Relaxed point defects in CdLiGaMgO4 (P2/m)

Each is one defect in a periodic cell, named by the atoms that it adds and removes. Nearby atoms may have rearranged, and its site needn't be the most stable one. Unless it was free, the lattice is the bulk crystal's, which may come from another functional.

One interstitial H atom (Cd12Ga12HLi12Mg12O48, charge +1), loosely relaxed in r2SCAN:
97
Lattice="1.6321 0 10.3538 7.0101 -6.0603 -5.2044 7.0101 6.0603 -5.2044" pbc="T T T"
O 12.367 0 -8.801
Mg 10.522 0 -7.802
O 11.47 -1.523 -6.748
O 11.469 1.524 -6.749
O 14.112 -0.001 -6.533
H 14.705 -0.002 -5.769
Cd 7.022 -3.021 -5.208
Cd 7.01 0 -5.203
Cd 12.163 0 -5.22
Cd 7.022 3.021 -5.209
Li 9.576 -1.53 -5.12
Li 9.575 1.528 -5.12
O 7.769 -4.547 -3.654
O 5.256 -2.988 -3.747
O 10.472 -3.01 -3.739
O 7.805 -1.515 -3.681
O 13.026 -1.529 -3.741
O 5.269 0 -3.724
O 10.471 0 -3.735
O 7.805 1.514 -3.681
O 13.026 1.528 -3.741
O 5.256 2.989 -3.747
O 10.472 3.011 -3.739
O 7.769 4.547 -3.654
Ga 6.072 -4.44 -2.668
Mg 13.935 0 -2.676
Ga 6.073 4.441 -2.668
Mg 8.72 -3.029 -2.608
Ga 6.109 -1.491 -2.612
Ga 11.322 -1.519 -2.635
Mg 8.721 0 -2.604
Ga 6.109 1.492 -2.612
Ga 11.321 1.519 -2.635
Mg 8.72 3.029 -2.608
O 6.941 -3.026 -1.485
O 4.408 -1.508 -1.544
O 9.638 -1.51 -1.535
O 6.958 -0.001 -1.477
O 12.188 -0.001 -1.539
O 4.408 1.508 -1.544
O 9.638 1.511 -1.535
O 6.94 3.026 -1.485
Li 13.06 -1.587 -0.248
Li 13.059 1.587 -0.249
Li 2.606 -1.496 -0.111
Li 2.606 1.496 -0.112
Cd 5.165 -3.004 -0.017
Cd 10.442 -3.03 -0.034
Li 7.846 -1.389 -0.025
Cd 5.205 0 -0.016
Cd 10.477 0 -0.03
Cd 15.621 0 -0.043
Li 7.846 1.387 -0.023
Cd 5.165 3.003 -0.017
Cd 10.442 3.03 -0.033
Li 7.73 -4.124 0.112
Li 7.731 4.123 0.112
O 8.679 -3.021 1.442
O 3.475 0 1.44
O 8.679 0.001 1.415
O 8.678 3.021 1.441
O 5.997 -1.514 1.502
O 11.222 -1.515 1.492
O 5.996 1.513 1.502
O 11.222 1.514 1.492
Mg 12.128 -3.036 2.535
Mg 1.752 0 2.524
Mg 12.127 3.036 2.535
Ga 9.523 -4.543 2.556
Mg 6.918 -3.01 2.574
Ga 4.317 -1.51 2.577
Ga 9.538 -1.504 2.557
Mg 6.92 0 2.572
Ga 4.317 1.51 2.577
Ga 9.537 1.505 2.557
Mg 6.919 3.009 2.575
Ga 9.524 4.542 2.556
O 7.821 -4.543 3.642
O 2.64 -1.518 3.637
O 7.852 -1.51 3.631
O 2.64 1.518 3.636
O 7.851 1.51 3.632
O 7.821 4.543 3.642
O 5.168 -3.048 3.686
O 10.375 -3.045 3.671
O 5.161 -0.001 3.701
O 10.38 0 3.672
O 5.168 3.046 3.686
O 10.375 3.043 3.672
Li 6.024 -1.485 5.169
Cd 3.388 -0.001 5.162
Li 6.025 1.486 5.169
O 4.198 -1.51 6.679
O 1.668 -0.001 6.653
O 4.198 1.509 6.68
Mg 5.121 0 7.735
O 3.352 -0.001 8.885

One interstitial H atom (Cd12Ga12HLi12Mg12O48, charge -1), loosely relaxed in r2SCAN:
97
Lattice="1.6321 0 10.3538 7.0101 -6.0603 -5.2044 7.0101 6.0603 -5.2044" pbc="T T T"
O 12.266 0.011 -8.923
Mg 10.513 -0.014 -7.786
O 11.418 -1.538 -6.74
O 13.956 -0.032 -6.711
O 11.458 1.495 -6.711
O 8.865 3.03 -6.529
Li 9.698 -1.62 -5.233
Cd 12.218 -0.034 -5.2
Li 9.554 1.527 -5.129
O 10.471 -3.03 -3.792
O 7.835 1.463 -3.793
O 7.835 4.595 -3.792
O 7.781 -4.529 -3.659
O 5.278 -3.03 -3.672
O 7.78 -1.533 -3.66
O 5.253 -0.011 -3.726
O 10.463 0.026 -3.719
O 13.003 1.526 -3.685
O 10.473 3.03 -3.696
O 12.922 -1.433 -3.593
Ga 6.058 1.507 -2.722
Mg 8.691 3.029 -2.684
Ga 6.06 4.551 -2.717
Ga 6.117 -4.546 -2.57
Mg 3.514 -3.03 -2.557
Mg 8.715 -3.03 -2.612
Ga 6.118 -1.514 -2.571
Ga 11.294 -1.517 -2.623
Mg 3.503 0.013 -2.58
Mg 8.705 -0.004 -2.641
Mg 13.917 0.008 -2.608
Ga 11.305 1.51 -2.587
O 6.853 3.029 -1.925
O 4.451 -1.496 -1.507
O 9.629 -1.517 -1.549
O 6.949 0.032 -1.51
O 4.409 1.536 -1.537
O 9.564 1.519 -1.526
O 6.967 -3.03 -1.435
O 12.143 0.054 -1.446
Li 7.865 1.383 -0.26
Li 13.064 -1.623 -0.179
Li 7.859 4.667 -0.234
Li 7.794 -4.475 0.049
Cd 5.168 -3.031 0.011
Cd 10.436 -3.03 -0.024
Li 7.797 -1.598 0.05
Cd 5.211 0.032 0.005
Cd 10.413 0.003 -0.007
Li 2.682 1.607 -0.018
Cd 5.442 3.026 -0.045
Cd 10.351 3.029 0.011
Li 2.544 -1.529 0.091
Li 12.947 1.468 0.063
H 7.26 3.015 0.303
O 8.662 -3.03 1.432
O 5.994 -1.528 1.519
O 11.188 -1.518 1.504
O 3.451 -0.031 1.489
O 8.684 -0.004 1.461
O 11.276 1.506 1.502
O 5.905 1.429 1.617
O 8.923 3.035 1.714
Mg 6.97 3.027 2.435
Mg 12.132 -3.031 2.539
Ga 9.519 -4.545 2.561
Mg 6.89 -3.03 2.6
Ga 4.298 -1.516 2.62
Ga 9.519 -1.516 2.561
Mg 1.691 0.001 2.568
Mg 6.905 -0.01 2.596
Ga 4.281 1.516 2.585
Ga 9.588 1.5 2.635
Ga 9.59 4.561 2.64
O 7.841 -4.529 3.631
O 7.841 -1.53 3.631
O 5.113 -3.036 3.73
O 10.358 -3.031 3.686
O 2.556 -1.523 3.678
O 10.384 -0.007 3.681
O 2.618 1.515 3.657
O 7.828 1.495 3.656
O 5.14 3.031 3.7
O 7.827 4.565 3.659
O 5.13 -0.058 3.761
Li 6.049 1.618 5.037
Cd 8.624 -6.018 5.143
Cd 8.625 -0.043 5.142
Cd 8.625 3.029 5.126
Cd 8.609 -3.03 5.169
Cd 3.4 -0.006 5.199
Li 5.934 -1.462 5.272
O 6.764 3.029 6.452
O 4.267 -1.506 6.707
O 1.673 0.006 6.665
O 4.178 1.516 6.707
O 3.374 0.008 8.887
